Relaxed crystal structures

CoC2N2H8(C2O4) (C2/m), relaxed in r2SCAN+rVV10:
{"group": "C2/m", "cell": {"a": 7.629, "b": 8.252, "c": 5.422, "beta": 109.75}, "sites": [["N", "4i", 0.3024, 0, 0.141], ["H", "8j", 0.1508, 0.3926, 0.1807], ["H", "8j", 0.1521, 0.4007, 0.7428], ["Co", "2a", 0, 0, 0], ["C", "4h", 0, 0.0934, 0.5], ["C", "4i", 0.3942, 0, 0.9417], ["O", "8j", 0.0046, 0.1621, 0.2956]]}

Co(OH)F (Pnma), relaxed in r2SCAN+rVV10:
{"group": "Pnma", "cell": {"a": 10.176, "b": 3.174, "c": 4.542}, "sites": [["Co", "4c", 0.871, 0.25, 0.0109], ["F", "4c", 0.2007, 0.25, 0.7272], ["O", "4c", 0.0528, 0.25, 0.2139], ["H", "4c", 0.0748, 0.25, 0.4215]]}

NH4CoF3 (I4/mcm), relaxed in r2SCAN+rVV10:
{"group": "I4/mcm", "cell": {"a": 5.85, "c": 7.957}, "sites": [["Co", "4c", 0, 0, 0], ["N", "4b", 0, 0.5, 0.25], ["F", "4a", 0, 0, 0.25], ["F", "8h", 0.2428, 0.7428, 0], ["H", "16l", 0.1005, 0.6005, 0.1747]]}

Mn2CoH5 (I4mm), relaxed in r2SCAN+rVV10:
{"group": "I4mm", "cell": {"a": 4.31, "c": 6.289}, "sites": [["Co", "2a", 0, 0, 0], ["Mn", "4b", 0, 0.5, 0.2487], ["H", "2a", 0, 0, 0.2429], ["H", "8c", 0.2481, 0.2481, 0.979]]}

Mn2CoH5O (I4mm), relaxed in r2SCAN+rVV10:
{"group": "I4mm", "cell": {"a": 4.279, "c": 7.735}, "sites": [["Co", "2a", 0, 0, 0], ["Mn", "4b", 0, 0.5, 0.1748], ["H", "2a", 0, 0, 0.2011], ["H", "8c", 0.2513, 0.2513, -0.0052], ["O", "2a", 0, 0, 0.7498]]}

Mn2CoH4Cl (I4mm), relaxed in r2SCAN+rVV10:
{"group": "I4mm", "cell": {"a": 4.557, "c": 9.874}, "sites": [["Co", "2a", 0, 0, 0], ["Mn", "4b", 0, 0.5, 0.103], ["H", "8c", 0.2433, 0.2433, -0.0038], ["Cl", "2a", 0, 0, 0.7489]]}

Mn2CoH5Se (I4mm), relaxed in r2SCAN+rVV10:
{"group": "I4mm", "cell": {"a": 4.453, "c": 9.975}, "sites": [["Co", "2a", 0, 0, 0], ["Mn", "4b", 0, 0.5, 0.1224], ["H", "2a", 0, 0, 0.151], ["H", "8c", 0.243, 0.243, -0.0046], ["Se", "2a", 0, 0, 0.7612]]}

NaMn2CoPH5 (I4mm), relaxed in r2SCAN+rVV10:
{"group": "I4mm", "cell": {"a": 4.308, "c": 10.382}, "sites": [["Co", "2a", 0, 0, 0], ["Mn", "4b", 0, 0.5, 0.1371], ["H", "2a", 0, 0, 0.1462], ["H", "8c", 0.2489, 0.2489, 0.0077], ["P", "2a", 0, 0, 0.7705], ["Na", "2a", 0, 0, 0.3624]]}
